Tetragonal K2HgSiTe4 from first principles

K2HgSiTe4 was built from K2HgSiTe4 (I-42m; itself a constructed crystal) by rearranging the Si and Hg atoms into a pattern of space group P-42m.

Method
We optimised the atoms and lattice with plane-wave HSE06 in VASP, keeping the symmetry. We then ran r2SCAN+rVV10 (VASP) on the result. For comparison we relaxed it with r2SCAN (VASP) and the machine-learned potential SevenNet-0.

Computing times, on virtual CPUs of a shared Intel Xeon server
Method | k-points | One run
HSE06 (VASP) | 3×2×2 | 7.6 min on 12 CPUs
r2SCAN (VASP) | 4×3×3 | 4.8 min on 2 CPUs
r2SCAN+rVV10 (VASP) | 4×3×3 | 8.3 min on 2 CPUs
HSE12 (VASP) | 2×2×2 | 4.9 min on 8 CPUs
SevenNet-0 | n/a | under 1 s on 1 CPU
One run is the wall time to compute the 16-atom cell from scratch, at fixed geometry with those k-points, plus any analysis of its bands, orbitals and charges, which differs between methods. Semilocal runs correct the energies, forces and stresses of HSE06 (VASP) for a coarse k-mesh, and a single run's time leaves them out.

Spin-orbit coupling is left out of the properties listed below, though the crystal holds Hg and Te. The HSE06 k-mesh is coarse, which can put its gap about 0.05 eV off.

Properties
Band gap (eV): HSE06 gives 0.63, r2SCAN gives 0.23, r2SCAN+rVV10 gives 0.27
Formation energy (eV/atom): HSE06 gives −0.548, r2SCAN gives −0.575, SevenNet-0 gives −0.507
Volume per atom (Å³): HSE06 gives 32.16, r2SCAN gives 32.29, SevenNet-0 gives 33.71
Bulk modulus (GPa): SevenNet-0 gives 16

In HSE06 the conduction edge is mainly Te p, Hg s and Si s.

Stability
At 0 K, PBEsol in the program VASP finds no imaginary vibration at the zone centre. In HSE06 another ordering, of space group I-42m, lies 85 meV/atom lower.

Structure
data_K2HgSiTe4
_symmetry_space_group_name_H-M 'P42/mcm'
_symmetry_Int_Tables_number 132
_cell_length_a 8.686
_cell_length_b 8.686
_cell_length_c 6.82
_cell_angle_alpha 90
_cell_angle_beta 90
_cell_angle_gamma 90
loop_
_atom_site_label
_atom_site_fract_x
_atom_site_fract_y
_atom_site_fract_z
Si1 0 0 0.25
Hg1 0.5 0.5 0.25
K1 0 0.5 0.25
Te1 0.1565 0.1565 0
Te2 0.3093 0.6907 0

Si has 4 Te at 2.57 Å; Hg has 4 Te at 2.90 Å.